Relaxed surfaces of CdSnAsP (Cc)

Miller indices refer to the conventional cell with roughly a = 8.5 Å, b = 8.5 Å, c = 7.3 Å, beta = 126.1°. A slab's termination, or an adsorbate's site, needn't be the most stable one. Unless it was free, the lattice is the bulk crystal's, which may come from another functional.

A (010) slab (6 As, 6 Cd, 6 P and 6 Sn atoms), relaxed in r2SCAN:
24
Lattice="7.2616 0 0 -2.2858 6.9364 0 0 0 25.1527" pbc="T T F"
P 1.325 4.354 6.853
As 6.22 0.902 7.112
Sn -0.749 3.434 7.69
Cd 1.556 6.719 7.735
Cd 2.338 3.512 9.087
Sn -0.02 0.101 9.383
As 4.834 4.413 9.389
P 2.373 0.955 9.468
As 1.291 4.457 11.427
Sn 3.601 0.143 11.543
P 6.014 0.934 11.459
Cd 6.068 3.504 11.619
Cd 7.211 0.036 13.533
Sn 2.458 3.611 13.609
As 2.434 0.988 13.726
P 4.871 4.402 13.694
P 1.23 4.424 15.684
As 5.976 0.945 15.764
Sn -1.163 3.569 15.77
Cd 3.481 0.044 16.066
Cd 2.699 3.251 17.418
Sn -1.892 6.902 17.463
As 5.077 4.37 18.041
P 2.467 0.886 18.3

A (010) slab (6 As, 6 Cd, 6 P and 6 Sn atoms), relaxed in r2SCAN:
24
Lattice="7.2616 0 0 -2.2858 6.9364 0 0 0 25.2242" pbc="T T F"
As 2.589 0.917 6.839
P 4.965 4.292 7.25
Cd -1.928 6.814 7.717
Sn 2.738 3.253 7.768
Cd 3.465 0.143 9.281
Sn -1.138 3.571 9.372
P 1.239 4.472 9.352
As 6.004 0.96 9.489
P 2.355 0.933 11.507
Cd 2.418 3.522 11.484
As 4.91 4.439 11.545
Sn 7.216 0.122 11.651
Sn 3.585 0.122 13.573
P 5.986 0.933 13.717
Cd 6.048 3.522 13.741
As 1.279 4.439 13.68
As 2.373 0.96 15.735
Cd 7.095 0.143 15.943
Sn 2.493 3.571 15.853
P 4.869 4.472 15.872
Sn -0.893 3.253 17.456
Cd 1.703 6.814 17.507
P 1.335 4.292 17.974
As 6.22 0.917 18.385

A (11-1) slab (12 As, 12 Cd, 12 P and 12 Sn atoms), relaxed in r2SCAN with the first 22 atoms held:
48
Lattice="7.2616 0 0 -2.2858 11.0004 0 0 0 30.5309" pbc="T T F"
Cd 2.283 3.012 11.898
Cd 4.771 8.512 11.898
As 1.139 5.323 12.574
As 3.627 10.824 12.574
Cd 5.914 4.802 13.352
Cd 1.14 10.302 13.352
P 2.245 1.496 13.98
P 4.733 6.996 13.98
Sn -0.152 0.962 14.598
Sn 2.336 6.462 14.598
P 5.876 3.075 15.262
P 1.102 8.575 15.262
Sn 3.479 2.579 15.912
Sn -1.295 8.079 15.912
As 2.282 4.793 16.612
As 4.77 10.294 16.612
Cd -0.205 4.138 17.281
Cd 2.283 9.639 17.281
As 3.425 0.95 17.957
As 5.913 6.45 17.957
Cd 0.938 0.428 18.736
Cd 3.426 5.928 18.736
As 4.062 2.988 7.453
Cd 1.605 3.725 8.426
P 0.127 5.839 8.389
Cd 3.343 9.657 8.619
P 4.311 0.927 8.714
Sn -0.41 10.67 8.928
Sn 5.037 5.055 9.053
P 3.627 7.358 9.738
P 0.979 1.835 10.009
Sn 1.15 6.923 10.456
Sn 5.849 1.626 10.686
As 0.052 9.203 11.147
As 4.699 3.835 11.325
P -0.309 2.624 19.275
P 2.39 8.19 19.383
Sn 4.632 2.027 20.017
Sn 0.037 7.531 19.954
P -1.275 9.609 20.566
P 3.17 4.067 20.707
Sn 0.654 3.621 21.356
Sn 3.7 8.834 21.543
Cd 4.637 5.757 21.872
As 5.089 0.482 22.173
As -0.058 6.052 22.158
Cd 1.755 0.274 22.309
As -0.243 1.781 23.195

A (110) slab (6 As, 6 Cd, 6 P and 6 Sn atoms), relaxed in r2SCAN with the first 10 atoms held:
24
Lattice="6.0367 0 0 -2.9937 6.6392 0 0 0 29.6982" pbc="T T F"
As -2.314 6.48 11.778
Cd -0.826 1.899 12.555
P 0.763 3.844 13.124
Cd -0.693 5.855 13.788
P 3.698 1.249 14.528
Sn 2.203 3.212 15.109
As -2.327 5.235 15.802
Sn 5.173 0.601 16.483
As 0.678 2.608 17.143
Cd -0.827 4.666 17.92
P 1.111 1.104 7.451
Cd 2.367 6.193 7.912
Cd -0.396 2.772 8.636
P 0.619 5.067 9.177
Sn 2.123 0.464 9.698
As 3.698 2.459 10.371
Sn 2.183 4.47 11.155
P 0.807 6.609 18.432
Cd 2.257 1.857 19.204
P 3.564 3.967 19.837
Sn 2.295 6.08 20.468
Sn -0.432 3.538 21.244
As 1.284 0.89 21.479
As 0.12 5.96 22.147

A (001) slab (12 As, 12 Cd, 12 P and 12 Sn atoms), relaxed in r2SCAN with the first 28 atoms held:
48
Lattice="6.0367 0 0 0.002 12.0735 0 0 0 32.0901" pbc="T T F"
Cd 2.353 2.296 11.622
Sn 5.226 5.303 11.619
Cd 2.354 8.333 11.622
Sn 5.227 11.34 11.619
P 3.75 0.706 13.09
As 0.732 3.796 13.099
P 3.751 6.743 13.09
As 0.733 9.833 13.099
Cd 5.263 2.162 14.573
Sn 2.256 5.326 14.569
Cd 5.264 8.199 14.573
Sn 2.257 11.363 14.569
P 0.816 0.765 16.041
As 3.763 3.784 16.049
P 0.817 6.801 16.041
As 3.764 9.821 16.049
Sn 2.232 2.259 17.519
Cd 5.397 5.289 17.523
Sn 2.233 8.296 17.519
Cd 5.398 11.326 17.523
As 3.775 0.753 19
P 0.758 3.7 18.991
As 3.776 6.789 19
P 0.759 9.736 18.991
Sn 5.299 2.283 20.469
Cd 2.27 5.155 20.473
Sn 5.3 8.32 20.469
Cd 2.271 11.192 20.473
As 3.103 7.569 7.046
P 1.325 9.123 7.144
Sn 5.287 8.327 8.538
Sn 6.016 3.013 8.839
Cd 2.705 5.689 8.833
Cd 1.961 10.809 8.903
As 0.685 0.769 10.032
P 3.877 3.778 10.088
As 0.674 6.782 10.15
P 3.938 9.802 10.157
As 0.637 0.7 21.933
P 3.9 9.751 21.941
P 3.859 3.705 22.036
As 0.674 6.703 22.017
Cd 2.674 1.759 23.219
Sn 4.459 5.875 23.229
Cd 1.927 8.709 23.228
Sn 5.238 11.249 23.549
P 3.19 -0.001 24.949
As 1.409 10.523 25.041

A (20-1) slab (6 As, 6 Cd, 6 P and 6 Sn atoms), relaxed in r2SCAN with the first 8 atoms held:
24
Lattice="7.2829 0 0 -2.2783 6.9174 0 0 0 25.1458" pbc="T T F"
As 0.725 3.427 11.471
Sn 3.181 4.316 11.458
P 3.191 6.851 11.522
Cd 0.617 0.765 11.554
Sn 4.301 0.809 13.592
As 4.377 3.42 13.605
P 1.897 0.007 13.656
Cd -0.411 4.355 13.688
As 5.341 0.127 6.821
P 0.54 3.472 7.179
Sn 0.243 1.031 7.674
Cd 2.841 4.576 7.679
As 1.928 0.001 9.343
Cd 4.482 0.863 9.28
Sn -0.515 4.305 9.31
P 4.377 3.458 9.398
Sn 0.708 0.861 15.744
As 3.264 6.852 15.715
P 0.794 3.405 15.806
Cd 3.268 4.189 15.949
Sn -0.848 4.404 17.401
Cd 4.051 1.17 17.483
As 1.699 0.012 18.021
P 4.332 3.553 18.245

A (31-2) slab (8 As, 8 Cd, 8 P and 8 Sn atoms), relaxed in r2SCAN with the first 12 atoms held:
32
Lattice="7.2829 0 0 -0.2448 11.2057 0 0 0 24.5953" pbc="T T F"
Cd 2.773 8.039 10.591
P 0.342 8.819 10.879
Cd 1.745 3.906 11.197
As 6.533 4.802 11.477
Sn 0.333 11.187 11.785
As 5.404 0.798 12.136
Sn 6.457 7.221 12.46
P 4.053 7.938 12.824
Cd 5.296 3.229 13.226
P 2.865 4.009 13.514
Cd 4.023 10.302 13.832
As 1.528 11.198 14.112
Sn 1.709 6.617 7.306
P 6.475 6.361 7.473
P 5.117 2.502 8.073
As 3.692 9.601 8.58
Cd 0.101 1.936 8.701
Cd 5.987 8.464 8.847
Sn 5.292 4.869 9.121
As 2.793 5.565 9.48
Sn 4.271 0.679 9.712
P 1.899 1.512 10.28
Sn 2.885 6.302 14.524
As 0.378 7.292 14.836
Sn 1.801 2.442 15.091
Cd 7.015 9.848 15.44
P 6.721 3.19 15.453
Cd 6.083 5.582 16.021
P 4.787 10.398 16.411
Sn 5.141 1.61 16.454
As 3.67 5.56 17.015
As 3.156 3.152 17.313

A (11-2) slab (16 As, 16 Cd, 16 P and 16 Sn atoms), relaxed in r2SCAN with the first 22 atoms held:
64
Lattice="6.0367 0 0 0.0533 21.5736 0 0 0 27.5885" pbc="T T F"
Cd 5.262 1.598 11.801
Cd 2.27 12.385 11.801
As 3.762 3.764 12.15
As 0.77 14.55 12.15
Cd 5.396 5.83 12.56
Cd 2.405 16.616 12.56
As 3.775 7.893 12.976
As 0.783 18.68 12.976
Sn 5.299 9.978 13.369
Sn 2.308 20.765 13.369
P 0.815 1.231 13.794
P 3.86 12.018 13.794
Sn 2.231 3.291 14.214
Sn 5.276 14.078 14.214
P 0.757 5.302 14.659
P 3.802 16.089 14.659
Cd 2.269 7.331 15.103
Cd 5.314 18.118 15.103
As 0.769 9.497 15.452
As 3.814 20.284 15.452
Cd 5.395 0.776 15.862
Cd 2.404 11.563 15.862
P 4.532 21.492 7.612
P 0.526 15.262 7.937
P 3.739 4.384 7.971
Sn 1.462 12.866 8.302
Sn 4.99 2.24 8.368
As 0.126 20.011 8.389
As 3.456 8.71 8.512
Cd 4.901 6.533 8.864
Cd 2.251 16.633 8.935
Cd 2.355 21.344 9.1
Cd 5.013 10.488 9.559
As 3.768 12.912 9.552
As 1.018 2.034 9.832
Sn 2.289 4.275 10.048
Sn 5.253 15.015 10.096
P 0.826 6.278 10.482
P 3.968 17.157 10.588
Sn 2.312 8.325 10.811
Sn 5.363 19.344 10.839
P 0.784 10.327 11.35
P 3.716 21.174 11.349
As 3.796 2.869 16.295
As 0.697 13.594 16.277
Sn 2.385 15.507 16.746
Sn 5.367 4.952 16.775
P 0.976 17.679 16.996
P 3.878 6.999 17.104
Sn 2.258 19.826 17.505
Sn 5.315 9.029 17.55
P 4.068 11.192 17.832
P 0.751 0.272 18.041
Cd 1.881 2.646 18.1
Cd 5.313 13.401 18.556
Cd 1.963 6.662 18.743
Cd 5.325 18.096 18.715
As 0.438 4.551 19.087
As 3.158 14.845 19.221
Sn 4.588 0.405 19.283
Sn 2.069 11.039 19.259
As 0.739 8.846 19.739
As 3.568 19.537 19.775
P 1.528 13.349 19.983

A (22-1) slab (8 As, 8 Cd, 8 P and 8 Sn atoms), relaxed in r2SCAN with the first 12 atoms held:
32
Lattice="6.0367 0 0 0.0503 11.801 0 0 0 26.4543" pbc="T T F"
Sn 2.18 0.038 11.726
Sn 5.247 2.988 11.69
Cd 2.351 5.943 11.715
Cd 5.261 8.893 11.837
As 3.722 1.525 13.227
As 0.717 4.476 13.227
P 0.814 10.367 13.228
P 3.748 7.417 13.298
Cd 5.344 0.055 14.733
Sn 5.223 5.952 14.745
Sn 2.253 8.902 14.709
Cd 2.217 3.006 14.855
As 1.255 5.329 7.138
P 2.937 6.975 7.283
Sn 1.784 8.981 8.638
Sn 5.119 6.089 8.679
Cd 1.858 3.532 8.987
Cd 5.835 11.145 9.099
P 0.723 1.521 10.184
P 3.882 4.455 10.207
As 3.621 10.214 10.171
As 0.625 7.392 10.343
P 0.789 1.531 16.197
P 3.918 4.366 16.288
As 0.718 7.449 16.343
As 3.634 10.435 16.251
Cd 1.756 5.182 17.354
Cd 5.649 9.523 17.618
Sn 2.245 0.276 17.829
Sn 5.696 3.159 17.755
As 4.553 1.138 19.301
P 0.249 11.301 19.309

A (221) slab (10 As, 10 Cd, 10 P and 10 Sn atoms), relaxed in r2SCAN with the first 8 atoms held:
40
Lattice="6.0367 0 0 0.0483 16.9189 0 0 0 22.9006" pbc="T T F"
P 0.764 2.708 11.422
Cd 5.345 4.826 11.415
Sn 5.247 9.035 11.401
As 0.717 11.173 11.416
Sn 5.223 13.291 11.426
As 0.729 15.403 11.416
Cd 5.212 0.683 11.5
P 0.705 6.989 11.472
As 0.892 11.043 6.808
As 0.791 6.87 6.95
P 1.06 15.287 7.029
P 0.867 2.744 7.179
Cd 5.776 0.451 7.604
Sn 5.648 9.074 7.671
Cd 5.721 13.245 7.664
Sn 5.594 4.763 7.774
Cd 2.226 11.185 9.169
Sn 2.223 15.302 9.21
As 3.738 0.513 9.3
Sn 2.21 2.607 9.318
Cd 2.149 7.061 9.332
P 3.773 9.06 9.326
P 3.754 13.27 9.338
As 3.621 4.829 9.378
P 3.602 0.638 13.515
Sn 2.213 2.783 13.522
As 3.718 4.9 13.521
P 3.765 13.301 13.521
Sn 2.148 7.023 13.62
As 3.748 9.105 13.567
Cd 2.255 15.38 13.603
Cd 2.152 11.24 13.692
Sn 5.507 0.639 15.076
Sn 5.657 13.244 15.148
Cd 5.695 5.027 15.256
Cd 5.807 9.162 15.274
As 0.864 2.686 15.782
P 1.033 7.04 15.827
As 0.749 15.461 15.915
P 0.868 11.363 15.974

A (22-3) slab (10 As, 10 Cd, 10 P and 10 Sn atoms), relaxed in r2SCAN with the first 8 atoms held:
40
Lattice="6.0367 0 0 0.0523 16.8469 0 0 0 22.9423" pbc="T T F"
As 3.762 5.627 11.441
Cd 5.396 7.733 11.439
As 3.775 9.838 11.442
Sn 5.299 11.96 11.419
P 3.86 14.044 11.436
Sn 5.276 16.146 11.444
P 3.749 1.358 11.486
Cd 5.262 3.435 11.524
As 3.575 14.198 6.833
As 3.465 9.897 6.944
P 3.714 1.497 7.018
P 3.621 5.598 7.174
Cd 4.86 12.017 7.639
Cd 4.868 7.832 7.688
Sn 4.869 16.176 7.652
Sn 4.87 3.546 7.791
Sn 2.278 9.887 9.226
Cd 2.37 1.384 9.294
Sn 2.245 5.749 9.291
P 0.8 7.8 9.321
P 0.76 11.939 9.347
Cd 2.399 13.944 9.273
As 0.797 16.135 9.328
As 0.825 3.538 9.381
P 0.812 3.455 13.545
Sn 2.301 1.376 13.637
Sn 2.238 5.526 13.586
P 0.848 7.667 13.552
As 0.805 11.939 13.554
Cd 2.472 14.068 13.631
As 0.767 16.119 13.598
Cd 2.316 9.77 13.685
Sn 4.955 7.719 15.091
Cd 4.934 3.362 15.216
Sn 4.86 11.946 15.205
Cd 4.772 16.011 15.34
As 3.62 5.639 15.825
As 3.438 1.365 15.948
P 3.808 9.762 15.881
P 3.595 13.832 15.989

A (111) slab (8 As, 8 Cd, 8 P and 8 Sn atoms), relaxed in r2SCAN with the first 12 atoms held:
32
Lattice="6.0367 0 0 -2.9947 10.829 0 0 0 27.1167" pbc="T T F"
Sn -0.79 9.773 11.282
P 0.705 7.78 11.75
Cd -0.692 5.647 12.115
P 0.764 3.571 12.533
Cd 5.212 1.6 13.003
As -2.314 10.255 13.348
Sn 2.18 8.185 13.769
As 3.711 6.106 14.17
Sn 2.204 4.006 14.571
P 3.699 2.013 15.039
Cd -0.693 10.709 15.404
P 0.763 8.633 15.823
As 0.784 6.856 7.329
Sn -0.067 9.311 7.676
P 0.893 2.855 8.302
Sn -0.464 4.942 8.487
Cd 5.683 0.796 9.096
P -2.164 9.354 9.169
Cd 2.151 7.477 9.626
As 3.626 5.279 10.095
Sn 2.183 3.11 10.481
As 3.731 1.04 10.836
Cd -0.99 6.843 16.396
As 0.546 4.557 16.579
Sn 5.134 2.385 17.125
As 0.587 0.311 17.413
Sn 2.173 8.978 17.944
Cd 2.304 3.972 18.331
P -1.839 7.511 18.684
Cd 2.676 0.475 19.082
P 4.027 2.629 19.369
As -0.032 8.731 19.604
